Relaxed structures from a DFT study of S on O's site in free-standing monolayer SnO

They can include metastable forms and reference structures, such as a clean host or a free molecule. Learned potentials proposed many of the starting structures, and made any amorphous part.

A slab (O49SSn50, charge +1, net moment 1 μB), relaxed in r2SCAN+rVV10:
100
Lattice="18.7767 0 0 0 18.7767 0 0 0 18" pbc="T T F"
S -0.001 1.873 7.371
Sn 2.68 1.861 7.586
Sn 16.095 1.886 7.589
Sn 2.019 5.514 7.754
Sn 16.769 5.516 7.759
Sn 1.999 17.013 7.759
Sn 16.751 17.021 7.759
Sn 1.751 9.327 7.94
Sn 17.025 9.309 7.945
Sn 1.739 13.224 7.943
Sn 17.012 13.211 7.944
Sn 5.448 9.413 7.95
Sn 13.316 9.384 7.961
Sn 9.38 9.496 7.973
Sn 9.395 13.03 7.972
Sn 5.458 13.143 7.956
Sn 13.321 13.119 7.954
Sn 5.787 5.686 8.061
Sn 12.972 5.693 8.074
Sn 5.799 16.833 8.069
Sn 12.978 16.849 8.064
Sn 6.027 1.862 8.239
Sn 12.741 1.895 8.242
Sn 9.371 5.795 8.189
Sn 9.398 16.738 8.187
Sn 9.383 1.879 8.378
O 0.016 5.281 8.789
O 18.757 17.248 8.794
O 2.091 0.202 8.901
O 16.666 0.221 8.899
O 2.105 3.53 8.891
O 16.686 3.548 8.903
O 3.809 5.568 9.041
O 14.968 5.574 9.028
O 1.798 7.289 8.967
O 16.997 7.276 8.985
O 7.362 9.523 9.008
O 11.395 9.504 9.012
O 1.717 11.277 9.017
O 17.046 11.258 9.018
O 7.38 13.022 9.008
O 11.409 13.005 9.014
O 16.968 15.247 8.976
O 1.772 15.252 8.987
O 3.805 16.949 9.026
O 14.955 16.966 9.042
O 13.417 11.248 9.131
O 5.355 11.281 9.13
O 5.55 7.584 9.195
O 13.208 7.569 9.232
O 3.527 9.329 9.175
O 15.247 9.298 9.175
O 3.523 13.231 9.166
O 15.238 13.208 9.182
O 5.565 14.955 9.227
O 13.214 14.951 9.197
O 4.143 1.86 9.284
O 14.628 1.894 9.283
O 5.84 3.853 9.295
O 12.923 3.88 9.322
O 9.369 7.798 9.295
O 0.003 9.239 9.294
O 9.387 11.263 9.291
O 18.761 13.296 9.295
O 9.403 14.732 9.29
O 5.846 18.649 9.313
O 12.924 18.683 9.298
O 9.371 3.896 9.373
O 7.562 5.852 9.399
O 11.175 5.855 9.396
O 7.594 16.674 9.395
O 11.202 16.684 9.403
O 9.393 18.638 9.372
Sn 18.768 0.378 9.533
Sn 0.007 3.372 9.516
O 7.635 1.868 9.696
O 11.129 1.89 9.696
Sn 0.012 7.239 10.199
Sn 18.757 15.295 10.202
Sn 3.847 3.77 10.313
Sn 14.929 3.79 10.32
Sn 3.643 7.44 10.271
Sn 15.134 7.425 10.283
Sn 3.543 11.279 10.299
Sn 7.374 11.271 10.286
Sn 11.398 11.257 10.289
Sn 15.225 11.254 10.304
Sn 18.771 11.268 10.338
Sn 3.638 15.101 10.279
Sn 15.12 15.097 10.276
Sn 3.844 18.737 10.317
Sn 14.921 18.762 10.316
Sn 7.443 7.771 10.401
Sn 11.298 7.763 10.41
Sn 7.473 14.764 10.406
Sn 11.324 14.763 10.402
Sn 7.565 3.936 10.622
Sn 11.181 3.948 10.629
Sn 7.584 18.583 10.625
Sn 11.198 18.598 10.623

A slab (O49SSn50, charge +1, net moment 1 μB), relaxed in r2SCAN+rVV10:
100
Lattice="18.7767 0 0 0 18.7767 0 0 0 18" pbc="T T F"
Sn 16.223 1.75 7.43
Sn 2.386 1.748 7.73
Sn 16.651 16.838 7.842
Sn 1.756 16.983 7.823
Sn 5.55 9.6 8.041
Sn 16.894 13.027 8.042
Sn 1.67 13.213 7.963
Sn 5.564 13.302 7.999
Sn 5.745 16.785 8.041
Sn 5.913 1.603 8.141
Sn 12.907 2.068 8.111
Sn 5.673 5.636 8.125
Sn 9.226 5.735 8.123
Sn 17.008 9.151 8.111
Sn 13.172 9.262 8.131
Sn 1.91 9.406 8.067
Sn 9.271 9.537 8.061
Sn 13.283 12.927 8.055
Sn 9.523 13.123 8.072
Sn 9.598 16.757 8.134
Sn 13.184 16.879 8.069
Sn 9.371 1.762 8.207
Sn 12.928 5.743 8.177
S 18.556 2.354 8.313
Sn 16.847 5.449 8.376
Sn 2.166 5.542 8.384
O 16.515 0.095 8.705
O 2.434 3.558 8.915
O 18.53 17.092 8.919
O 14.969 2.311 9.048
O 1.621 15.188 9.029
O 3.656 16.9 8.96
O 1.811 0.088 9.074
O 5.592 7.645 9.12
O 11.18 9.418 9.148
O 1.77 11.316 9.135
O 3.526 13.318 9.076
O 7.531 13.251 9.064
O 13.278 14.878 9.072
O 16.801 15.029 9.083
O 13.178 0.189 9.209
O 4.032 1.572 9.205
O 5.763 3.602 9.156
O 9.254 3.78 9.215
O 2.091 7.477 9.243
O 9.158 7.697 9.227
O 16.999 11.088 9.16
O 5.501 11.538 9.224
O 11.463 12.966 9.234
O 7.685 16.667 9.17
O 12.809 3.893 9.294
O 14.838 5.641 9.265
O 0.111 9.233 9.314
O 15.163 9.152 9.261
O 3.741 9.553 9.309
O 7.343 9.626 9.257
O 13.286 11.043 9.337
O 9.364 11.346 9.345
O 15.121 12.966 9.305
O 18.676 13.179 9.33
O 14.944 16.906 9.344
O 9.503 18.581 9.334
O 11.128 1.884 9.447
O 0.413 5.474 9.442
O 7.402 5.702 9.399
O 11.005 5.81 9.353
O 17.065 7.289 9.411
O 9.641 14.895 9.354
O 5.564 15.042 9.352
O 11.5 16.836 9.386
O 5.798 18.469 9.379
O 7.606 1.678 9.52
O 3.941 5.603 9.515
O 13.032 7.55 9.496
Sn 18.589 0.172 9.951
O 16.873 4.338 10.156
Sn 15.026 0.113 10.274
Sn 3.558 15.12 10.275
Sn 18.631 15.181 10.272
Sn 3.746 18.57 10.343
Sn 3.982 3.492 10.378
Sn 7.379 7.699 10.426
Sn 15.155 11.08 10.444
Sn 0.002 11.237 10.416
Sn 11.314 11.188 10.448
Sn 3.636 11.488 10.363
Sn 7.427 11.461 10.402
Sn 7.586 14.934 10.42
Sn 11.505 14.867 10.441
Sn 15.037 14.943 10.384
Sn 7.502 3.727 10.493
Sn 11.05 3.855 10.516
Sn 0.152 7.432 10.508
Sn 14.997 7.426 10.543
Sn 3.893 7.664 10.474
Sn 11.06 7.656 10.487
Sn 7.647 18.488 10.538
Sn 11.362 18.738 10.52
Sn 0.002 3.691 10.556
Sn 14.829 3.834 10.57

A slab (O49SSn50, charge +2), relaxed in HSE06:
100
Lattice="18.8887 0 0 0 18.8887 0 0 0 18" pbc="T T F"
Sn 16.763 9.604 7.044
Sn 2.132 13.061 7.047
Sn 2.005 9.385 7.108
Sn 16.888 13.276 7.108
Sn 9.449 1.888 7.239
Sn 9.57 5.488 7.319
Sn 5.918 9.242 7.327
Sn 13.002 9.534 7.257
Sn 5.888 13.127 7.259
Sn 12.97 13.415 7.326
Sn 9.322 17.173 7.319
Sn 13.389 5.533 7.376
Sn 9.518 9.315 7.402
Sn 9.369 13.343 7.401
Sn 5.506 17.131 7.376
Sn 13.484 1.725 7.459
Sn 5.415 2.047 7.454
Sn 5.609 5.594 7.453
Sn 16.9 5.744 7.483
Sn 1.99 16.921 7.486
Sn 13.279 17.063 7.454
Sn 1.724 5.703 7.589
Sn 17.165 16.954 7.592
O 18.782 9.565 8.01
O 0.113 13.098 8.01
O 11.478 1.794 8.3
O 7.419 1.982 8.295
O 13.235 7.524 8.33
O 16.74 7.79 8.279
O 3.947 9.343 8.288
O 14.873 9.665 8.322
O 2.025 11.214 8.296
O 16.869 11.449 8.297
O 4.021 12.999 8.328
O 14.942 13.316 8.285
O 2.154 14.875 8.283
O 5.659 15.141 8.33
O 7.605 5.475 8.413
O 5.94 11.151 8.392
O 9.443 11.328 8.411
O 12.948 11.507 8.393
O 11.284 17.184 8.415
O 9.353 0.147 8.545
O 9.542 3.628 8.548
O 11.568 5.395 8.483
O 9.62 7.266 8.53
O 1.821 7.713 8.527
O 17.068 14.944 8.53
O 9.269 15.391 8.526
O 7.327 17.269 8.485
O 5.371 0.26 8.614
O 13.526 3.517 8.613
O 5.74 7.394 8.645
O 7.757 9.198 8.648
O 11.13 13.458 8.648
O 13.147 15.261 8.644
O 3.617 5.695 8.671
O 18.663 6.041 8.669
O 11.305 9.377 8.673
O 7.584 13.281 8.675
O 0.225 16.618 8.671
O 15.27 16.96 8.673
Sn 17.509 1.778 8.806
Sn 1.376 1.989 8.805
O 5.509 3.795 8.782
O 15.15 5.66 8.784
O 3.745 17.007 8.781
O 13.379 18.86 8.784
O 15.542 1.634 8.985
O 3.343 2.131 8.982
O 17.149 3.824 9.054
O 1.458 4.06 9.145
O 17.428 18.595 9.149
O 1.738 18.832 9.057
Sn 0.003 11.331 9.296
Sn 18.729 8.011 9.518
Sn 3.921 11.187 9.494
Sn 14.97 11.473 9.493
Sn 0.163 14.649 9.52
Sn 7.439 0.193 9.645
Sn 11.456 3.583 9.647
Sn 15.004 7.798 9.586
Sn 3.89 14.868 9.588
Sn 11.281 0.07 9.673
Sn 7.611 3.702 9.671
Sn 7.7 7.323 9.73
Sn 11.455 7.403 9.671
Sn 3.78 7.659 9.691
Sn 7.652 11.253 9.701
Sn 11.235 11.405 9.701
Sn 15.108 14.996 9.692
Sn 7.437 15.258 9.671
Sn 11.188 15.333 9.73
Sn 15.108 3.85 9.998
Sn 3.773 4.014 10.045
Sn 15.115 18.641 10.048
Sn 3.785 18.817 9.996
Sn 18.689 4.656 10.405
Sn 0.199 18.002 10.409
S -0.001 1.885 10.956

A slab (O49SSn50, charge +2), relaxed in HSE06:
100
Lattice="18.8887 0 0 0 18.8887 0 0 0 18" pbc="T T F"
Sn 2.274 5.873 7.267
Sn 16.616 5.877 7.267
Sn 2.125 9.571 7.64
Sn 16.768 9.572 7.64
O 0.001 6.049 7.728
Sn 5.952 5.594 7.85
Sn 12.938 5.6 7.85
Sn 5.995 9.51 7.827
Sn 12.892 9.511 7.828
Sn 9.442 9.503 7.947
Sn 5.695 13.335 7.945
Sn 13.193 13.33 7.945
Sn 9.444 13.482 7.935
Sn 5.52 1.838 7.987
Sn 9.448 1.777 7.972
Sn 13.374 1.84 7.987
Sn 9.445 5.473 8.041
Sn 1.952 13.129 7.955
Sn 16.94 13.125 7.954
Sn 9.446 17.128 7.963
Sn 5.42 17.078 8.065
Sn 13.471 17.074 8.065
Sn 1.685 1.824 8.224
Sn 17.2 1.824 8.224
Sn 1.806 16.894 8.203
Sn 17.08 16.891 8.203
O 1.832 4.304 8.671
O 17.055 4.307 8.67
O 4 5.797 8.745
O 14.89 5.805 8.745
O 2.015 7.605 8.684
O 16.879 7.609 8.686
O 0.005 9.372 8.713
O 4.003 9.431 8.776
O 14.889 9.434 8.773
O 5.95 7.571 8.946
O 7.444 1.755 9.021
O 11.452 1.756 9.024
O 9.443 7.451 9.027
O 12.939 7.576 8.95
O 5.854 11.379 9.02
O 13.034 11.376 9.025
O 9.442 11.565 8.98
O 7.382 17.135 9.023
O 11.512 17.131 9.024
O 5.605 3.701 9.116
O 13.285 3.708 9.112
O 1.979 11.174 9.065
O 16.916 11.171 9.068
O 0.002 12.981 9.066
O 3.832 13.111 9.143
O 15.059 13.104 9.139
O 7.559 13.475 9.115
O 11.328 13.471 9.114
O 3.485 2.023 9.222
O 15.401 2.027 9.223
O 7.734 9.518 9.247
O 11.15 9.518 9.247
O 1.873 14.905 9.218
O 17.016 14.901 9.217
O 5.513 15.196 9.181
O 13.378 15.189 9.181
O 9.445 15.388 9.224
O 5.38 0.071 9.276
O 13.513 0.069 9.272
O 9.447 3.518 9.256
O 7.622 5.48 9.267
O 11.268 5.484 9.267
Sn 0.003 7.454 9.272
O 9.448 18.869 9.278
O 3.553 17.006 9.447
O 1.628 18.869 9.379
O 17.255 18.87 9.378
Sn -0.001 4.697 9.461
O 18.886 16.736 9.488
O 15.336 17 9.451
Sn 3.971 7.587 9.965
Sn 14.919 7.592 9.966
Sn 3.701 4.021 10.105
Sn 15.188 4.026 10.105
Sn 0.003 11.101 10.143
Sn 3.938 11.218 10.18
Sn 14.953 11.216 10.18
Sn 7.465 0.003 10.316
Sn 11.43 0.002 10.316
Sn 7.514 3.59 10.343
Sn 11.379 3.593 10.343
Sn 7.657 7.541 10.296
Sn 11.229 7.543 10.297
Sn 7.649 11.493 10.264
Sn 11.235 11.492 10.265
Sn 7.501 15.293 10.303
Sn 11.389 15.29 10.303
S 18.886 2.497 10.378
Sn 0 14.737 10.417
Sn 3.745 14.99 10.424
Sn 15.145 14.984 10.424
Sn 3.625 0.056 10.514
Sn 15.264 0.053 10.515
Sn 18.886 18.471 10.733

A slab (O49SSn50, charge +2, net moment 2 μB), relaxed in HSE06:
100
Lattice="18.8887 0 0 0 18.8887 0 0 0 18" pbc="T T F"
Sn 2.078 5.752 7.433
Sn 16.802 5.755 7.433
Sn 2.163 9.502 7.351
Sn 16.725 9.508 7.353
Sn 2.011 13.122 7.484
Sn 16.883 13.124 7.486
Sn 5.992 9.459 7.603
Sn 12.897 9.469 7.605
Sn 5.796 13.328 7.64
Sn 13.09 13.331 7.644
Sn 9.447 1.782 7.679
Sn 5.797 5.563 7.712
Sn 13.095 5.567 7.71
Sn 9.444 9.448 7.735
Sn 9.441 13.464 7.723
Sn 9.442 17.155 7.705
Sn 5.462 1.875 7.796
Sn 13.431 1.867 7.791
Sn 9.449 5.467 7.762
Sn 5.446 17.106 7.775
Sn 13.441 17.098 7.777
Sn 1.817 16.946 7.851
Sn 17.075 16.943 7.852
O 18.883 6.098 8.073
O -0.001 9.461 8.243
Sn 1.498 1.999 8.492
Sn 17.386 1.992 8.476
O 0.005 12.988 8.518
O 2.029 7.684 8.629
O 16.853 7.689 8.629
O 4.037 9.458 8.571
O 14.851 9.469 8.574
O 7.429 1.776 8.73
O 11.464 1.77 8.729
O 2.016 11.211 8.656
O 16.877 11.217 8.659
O 5.905 11.386 8.737
O 12.982 11.394 8.744
O 9.441 11.503 8.744
O 3.88 13.126 8.711
O 15.011 13.13 8.708
O 3.889 5.733 8.803
O 14.995 5.738 8.809
O 9.447 7.391 8.822
O 5.88 7.517 8.755
O 13.01 7.526 8.752
O 1.896 14.898 8.752
O 17.001 14.895 8.76
O 7.38 17.185 8.763
O 11.503 17.179 8.762
O 1.689 4.183 8.934
O 17.187 4.181 8.93
O 7.603 13.472 8.926
O 11.277 13.474 8.925
O 5.554 15.209 8.865
O 13.331 15.206 8.875
O 9.444 0.02 9.019
O 5.351 0.095 9.033
O 13.537 0.085 9.031
O 9.45 3.522 8.953
O 5.562 3.667 9.018
O 13.331 3.663 9.006
O 7.588 5.442 8.969
O 11.31 5.444 8.971
O 7.717 9.444 9.029
O 11.171 9.45 9.03
O 9.439 15.436 8.976
O 0.003 16.706 9.084
O 3.555 16.996 9.118
O 15.336 16.988 9.118
O 3.405 2.032 9.171
O 15.48 2.022 9.165
O 1.611 18.86 9.205
O 17.277 18.853 9.203
Sn 18.885 7.725 9.33
Sn 0.003 11.17 9.67
Sn 3.93 11.279 9.843
Sn 14.96 11.286 9.846
Sn 3.941 7.658 9.859
Sn 14.944 7.664 9.861
Sn 0.005 14.684 9.931
Sn 7.647 11.455 10.031
Sn 11.236 11.459 10.033
Sn 3.73 14.956 10.029
Sn 15.161 14.954 10.033
Sn 7.467 0.039 10.052
Sn 11.423 0.035 10.051
Sn 7.547 3.582 10.091
Sn 11.352 3.58 10.088
Sn 15.134 3.987 10.148
Sn 18.881 4.758 10.082
Sn 7.638 7.476 10.066
Sn 11.255 7.48 10.066
Sn 7.498 15.325 10.052
Sn 11.382 15.324 10.054
Sn 3.755 3.992 10.153
Sn 3.625 18.862 10.293
Sn 15.265 18.857 10.291
S 18.884 2.269 10.649
Sn -0.001 18.297 10.551

A slab (O49SSn50, charge +1, net moment 1 μB), relaxed in HSE06:
100
Lattice="18.8887 0 0 0 18.8887 0 0 0 18" pbc="T T F"
Sn 16.314 1.801 7.41
Sn 2.379 1.744 7.706
Sn 16.722 16.973 7.775
Sn 1.785 17.113 7.776
Sn 1.683 13.341 7.898
Sn 1.912 9.478 8.016
Sn 9.305 9.604 8.03
Sn 5.551 9.668 8.01
Sn 13.35 12.988 7.995
Sn 16.994 13.134 7.969
Sn 9.573 13.17 8.03
Sn 5.597 13.389 7.954
Sn 5.812 16.881 7.98
Sn 13.235 16.952 8.016
Sn 5.964 1.635 8.071
Sn 9.44 1.812 8.131
Sn 12.983 2.109 8.063
Sn 5.693 5.695 8.1
Sn 9.262 5.82 8.081
Sn 13.003 5.815 8.123
Sn 17.138 9.22 8.06
Sn 13.258 9.326 8.082
Sn 9.663 16.843 8.068
S 18.655 2.309 8.381
Sn 16.952 5.491 8.36
Sn 2.168 5.56 8.406
O 16.493 0.1 8.616
O 2.491 3.571 8.831
O 18.607 17.239 8.816
O 3.722 17.012 8.889
O 15.029 2.39 8.985
O 1.774 11.424 9.04
O 7.571 13.315 9.012
O 3.53 13.444 9.016
O 13.332 14.942 9.001
O 16.881 15.144 9.016
O 1.624 15.337 8.974
O 1.84 0.059 9.083
O 4.07 1.56 9.12
O 5.798 3.628 9.112
O 9.31 3.855 9.143
O 5.593 7.709 9.091
O 11.247 9.478 9.076
O 17.121 11.184 9.077
O 7.762 16.754 9.116
O 13.229 0.213 9.153
O 12.852 3.963 9.213
O 14.936 5.704 9.206
O 2.086 7.516 9.181
O 9.183 7.783 9.206
O 15.292 9.214 9.2
O 7.344 9.706 9.211
O 5.493 11.628 9.173
O 11.529 13.007 9.177
O 15.211 13.045 9.213
O 18.788 13.305 9.245
O 9.57 18.707 9.215
O 11.064 5.909 9.277
O 17.214 7.336 9.348
O 0.127 9.318 9.272
O 3.727 9.624 9.27
O 13.383 11.097 9.284
O 9.406 11.399 9.32
O 9.709 14.954 9.277
O 5.617 15.136 9.294
O 11.556 16.926 9.331
O 14.977 16.989 9.296
O 5.886 18.595 9.277
O 7.677 1.716 9.431
O 11.18 1.932 9.388
O 7.428 5.765 9.354
O 0.453 5.473 9.489
O 3.952 5.64 9.483
O 13.127 7.625 9.455
Sn 18.742 0.131 9.942
O 16.96 4.389 10.143
Sn 15.074 0.077 10.206
Sn 3.596 15.238 10.204
Sn 18.724 15.296 10.184
Sn 4.017 3.496 10.311
Sn 0.008 11.346 10.327
Sn 3.627 11.586 10.291
Sn 15.111 15.024 10.303
Sn 3.828 18.677 10.272
Sn 7.558 3.767 10.42
Sn 11.106 3.914 10.434
Sn 3.886 7.727 10.427
Sn 11.128 7.729 10.426
Sn 7.396 7.768 10.385
Sn 11.385 11.241 10.388
Sn 15.267 11.163 10.359
Sn 7.449 11.534 10.35
Sn 11.563 14.938 10.368
Sn 7.644 15.017 10.351
Sn 7.728 18.621 10.437
Sn 11.412 18.867 10.431
Sn 14.903 3.889 10.508
Sn 0.162 7.507 10.469
Sn 15.087 7.499 10.478
Sn 18.84 3.724 10.59

A slab (O49SSn50), relaxed in HSE06:
100
Lattice="18.8887 0 0 0 18.8887 0 0 0 18" pbc="T T F"
Sn 16.408 1.762 7.314
Sn 16.825 5.695 7.747
Sn 13.002 1.703 8.001
Sn 2.264 1.98 7.993
O 16.143 3.667 8.026
Sn 1.756 5.499 7.977
Sn 13.288 5.688 7.986
Sn 5.765 5.795 8.043
Sn 5.569 9.266 8.047
Sn 1.692 9.368 8.023
Sn 13.341 9.659 8.034
Sn 9.411 1.995 8.118
Sn 5.863 2.093 8.142
Sn 9.636 5.802 8.083
Sn 9.571 9.46 8.068
Sn 17.027 9.573 8.075
Sn 5.574 13.035 8.076
Sn 9.293 13.055 8.067
Sn 1.948 13.275 8.109
Sn 13.244 13.322 8.119
Sn 17.112 13.416 8.131
Sn 13.018 16.847 8.112
Sn 9.268 16.873 8.088
Sn 5.691 17.005 8.114
Sn 2.101 17.103 8.168
Sn 17.047 17.159 8.404
S 18.532 1.737 8.837
O 15.057 1.368 8.912
O 3.721 5.667 8.997
O 13.338 7.677 9.005
O 2.327 0.189 9.089
O 18.47 5.339 9.096
O 7.725 5.908 9.144
O 1.567 7.291 9.092
O 16.946 7.64 9.108
O 7.576 9.319 9.053
O 1.829 11.318 9.132
O 11.22 13.178 9.117
O 5.658 14.998 9.106
O 12.824 18.745 9.105
O 9.337 18.867 9.129
O 5.773 0.141 9.189
O 13.29 3.576 9.163
O 9.538 3.967 9.248
O 15.106 5.706 9.186
O 3.503 9.217 9.154
O 11.524 9.61 9.227
O 5.506 11.022 9.246
O 17.104 11.475 9.232
O 9.184 14.902 9.196
O 14.903 16.978 9.223
O 11.206 1.913 9.31
O 4.028 2.185 9.295
O 5.862 4.057 9.294
O 11.573 5.693 9.283
O 9.712 7.66 9.301
O 15.169 9.623 9.251
O 9.408 11.233 9.337
O 13.332 11.55 9.32
O 7.365 12.952 9.284
O 3.807 13.091 9.341
O 0.096 13.356 9.307
O 15.244 13.409 9.254
O 2.068 15.124 9.317
O 11.069 16.78 9.29
O 7.65 2.063 9.418
O 1.872 3.792 9.4
O 5.601 7.535 9.398
O 18.863 9.436 9.37
O 17.141 15.29 9.37
O 3.954 17.024 9.425
O 7.473 16.952 9.375
O 0.33 17.136 9.395
O 13.109 15.033 9.456
Sn 15.256 3.597 9.924
O 16.953 18.233 10.201
Sn 3.587 7.426 10.318
Sn 18.703 7.433 10.318
Sn 15.133 7.607 10.3
Sn 7.571 0.028 10.435
Sn 3.959 0.135 10.424
Sn 0.005 3.781 10.419
Sn 11.453 3.798 10.41
Sn 3.894 3.984 10.414
Sn 7.709 4.025 10.448
Sn 7.645 7.626 10.395
Sn 11.582 7.665 10.368
Sn 7.461 11.117 10.393
Sn 3.654 11.151 10.377
Sn 0.044 11.391 10.423
Sn 11.369 11.403 10.417
Sn 15.214 11.492 10.427
Sn 7.417 14.947 10.407
Sn 11.126 14.956 10.43
Sn 11.136 18.799 10.381
Sn 3.894 15.053 10.461
Sn 0.178 15.185 10.498
Sn 15.091 15.184 10.486
Sn 14.924 18.778 10.477
Sn 0.004 18.79 10.686

A slab (O49SSn50, charge -1, net moment 1 μB), relaxed in r2SCAN+rVV10:
100
Lattice="18.7767 0 0 0 18.7767 0 0 0 18" pbc="T T F"
S 18.774 1.269 7.36
Sn 2.464 1.889 7.765
Sn 16.31 1.888 7.769
Sn 1.983 17.059 7.861
Sn 16.791 17.059 7.863
Sn 1.851 5.4 7.953
Sn 16.924 5.401 7.954
Sn 1.756 9.361 7.975
Sn 5.419 9.361 8.035
Sn 13.356 9.362 8.035
Sn 17.021 9.362 7.975
Sn 9.387 12.953 8.03
Sn 5.542 13.109 8
Sn 13.233 13.109 8
Sn 1.804 13.317 7.966
Sn 16.973 13.317 7.966
Sn 9.387 9.399 8.072
Sn 5.834 16.873 8.11
Sn 12.943 16.872 8.111
Sn 5.643 5.662 8.15
Sn 13.134 5.664 8.152
Sn 9.389 5.825 8.216
Sn 9.389 16.809 8.215
Sn 5.914 1.951 8.307
Sn 12.865 1.95 8.311
Sn 9.39 1.97 8.377
O -0.001 17.094 8.856
O 1.765 7.364 9.013
O 17.012 7.364 9.012
O 1.764 11.362 9.029
O 17.014 11.362 9.029
O 2.184 0.132 9.062
O 16.59 0.131 9.065
O 0 5.359 9.124
O 7.345 9.416 9.083
O 11.429 9.416 9.083
O 7.445 12.944 9.112
O 11.33 12.944 9.111
O 1.89 15.242 9.113
O 16.886 15.241 9.115
O 3.933 16.914 9.118
O 14.843 16.911 9.12
O 1.948 3.471 9.154
O 16.827 3.471 9.158
O 3.671 5.539 9.184
O 15.105 5.54 9.186
O 3.515 9.364 9.241
O 15.262 9.366 9.24
O 5.408 11.239 9.187
O 13.368 11.239 9.188
O 3.642 13.235 9.157
O 15.134 13.234 9.155
O 0.001 13.367 9.219
O 9.388 14.753 9.224
O 5.699 14.929 9.216
O 13.076 14.927 9.218
O 5.456 7.54 9.292
O 13.32 7.542 9.293
O 0 9.367 9.272
O 5.884 18.719 9.305
O 12.893 18.717 9.306
O 5.769 3.924 9.432
O 13.008 3.926 9.433
O 9.389 3.975 9.399
O 7.53 5.866 9.358
O 11.247 5.867 9.358
O 9.388 7.749 9.44
O 9.387 11.143 9.353
O 9.389 18.745 9.367
O 4.142 1.894 9.484
O 14.632 1.893 9.494
O 7.631 16.743 9.471
O 11.145 16.742 9.472
O 7.631 1.976 9.683
O 11.147 1.976 9.685
Sn 0 0.334 9.871
Sn 0 15.363 10.245
Sn 0 7.32 10.281
Sn 3.543 7.444 10.345
Sn 15.234 7.446 10.346
Sn 3.558 11.318 10.319
Sn 15.219 11.318 10.318
Sn 0 11.376 10.301
Sn 3.738 15.099 10.315
Sn 15.039 15.097 10.316
Sn -0.001 3.521 10.352
Sn 7.377 11.192 10.352
Sn 11.398 11.192 10.352
Sn 7.52 14.787 10.422
Sn 11.255 14.785 10.423
Sn 3.876 18.727 10.405
Sn 14.899 18.725 10.409
Sn 3.746 3.755 10.476
Sn 15.029 3.757 10.481
Sn 7.405 7.697 10.462
Sn 11.371 7.698 10.462
Sn 7.558 3.985 10.638
Sn 11.219 3.986 10.64
Sn 7.588 18.686 10.622
Sn 11.189 18.685 10.624

A slab (O49SSn50, charge -1, net moment 1 μB), relaxed in r2SCAN+rVV10:
100
Lattice="18.7767 0 0 0 18.7767 0 0 0 18" pbc="T T F"
Sn 16.272 1.793 7.328
Sn 16.715 5.684 7.773
Sn 12.942 1.723 8.039
Sn 2.211 1.924 7.987
Sn 1.702 5.446 7.953
Sn 13.238 5.621 8.04
Sn 1.681 9.303 8.047
O 16.004 3.678 8.076
Sn 5.691 5.745 8.059
Sn 9.571 5.771 8.119
Sn 5.519 9.23 8.06
Sn 9.496 9.406 8.089
Sn 16.95 9.524 8.115
Sn 13.293 9.577 8.089
Sn 5.532 12.986 8.1
Sn 9.26 12.982 8.091
Sn 1.94 13.225 8.135
Sn 9.246 16.784 8.123
Sn 5.69 16.929 8.139
Sn 9.383 2.004 8.162
Sn 5.833 2.066 8.154
Sn 13.181 13.226 8.155
Sn 17.018 13.363 8.171
Sn 12.962 16.771 8.158
Sn 2.078 17.041 8.198
Sn 16.946 17.09 8.438
S 18.407 1.744 8.805
O 14.97 1.39 8.963
O 3.691 5.665 9.02
O 13.156 3.634 9.104
O 18.445 5.361 9.052
O 1.594 7.289 9.113
O 16.861 7.59 9.131
O 13.29 7.659 9.125
O 7.509 9.295 9.088
O 5.794 0.114 9.216
O 1.921 3.704 9.216
O 7.653 5.85 9.179
O 3.506 9.196 9.171
O 11.433 9.543 9.231
O 1.82 11.267 9.156
O 11.176 13.082 9.163
O 9.174 14.811 9.238
O 5.629 14.931 9.156
O 12.781 18.649 9.179
O 9.3 18.762 9.16
O 2.191 0.18 9.27
O 4.021 2.061 9.311
O 5.784 4.001 9.301
O 9.499 3.953 9.303
O 11.485 5.722 9.315
O 15.044 5.685 9.275
O 9.604 7.628 9.338
O 15.127 9.581 9.313
O 5.471 11.006 9.258
O 17.027 11.441 9.272
O 7.336 12.903 9.287
O 0.117 13.312 9.346
O 15.145 13.323 9.29
O 2.067 15.088 9.326
O 11.027 16.697 9.342
O 14.817 16.885 9.288
O 11.155 1.898 9.387
O 5.569 7.505 9.401
O 18.754 9.389 9.42
O 9.348 11.176 9.369
O 13.262 11.45 9.375
O 3.772 13.048 9.385
O 17.017 15.203 9.436
O 7.471 16.835 9.421
O 0.29 17.024 9.4
O 3.945 16.967 9.427
O 7.619 2.057 9.45
O 13.038 14.944 9.477
Sn 15.222 3.596 10.067
O 16.867 18.172 10.218
Sn 18.618 7.342 10.338
Sn 3.547 7.38 10.339
Sn 11.422 3.807 10.449
Sn 3.752 3.914 10.39
Sn 7.571 7.583 10.424
Sn 11.495 7.631 10.418
Sn 15.08 7.563 10.381
Sn 3.629 11.097 10.407
Sn 7.405 11.072 10.42
Sn 7.396 14.863 10.447
Sn 11.089 18.705 10.446
Sn 7.552 0.037 10.479
Sn 3.947 0.157 10.482
Sn 18.522 3.752 10.48
Sn 7.627 4.003 10.48
Sn 0.063 11.338 10.466
Sn 11.302 11.315 10.457
Sn 15.148 11.43 10.482
Sn 11.082 14.867 10.475
Sn 3.872 15.01 10.493
Sn 0.177 15.136 10.541
Sn 15.011 15.105 10.537
Sn 14.848 18.708 10.537
Sn 0.081 18.747 10.672
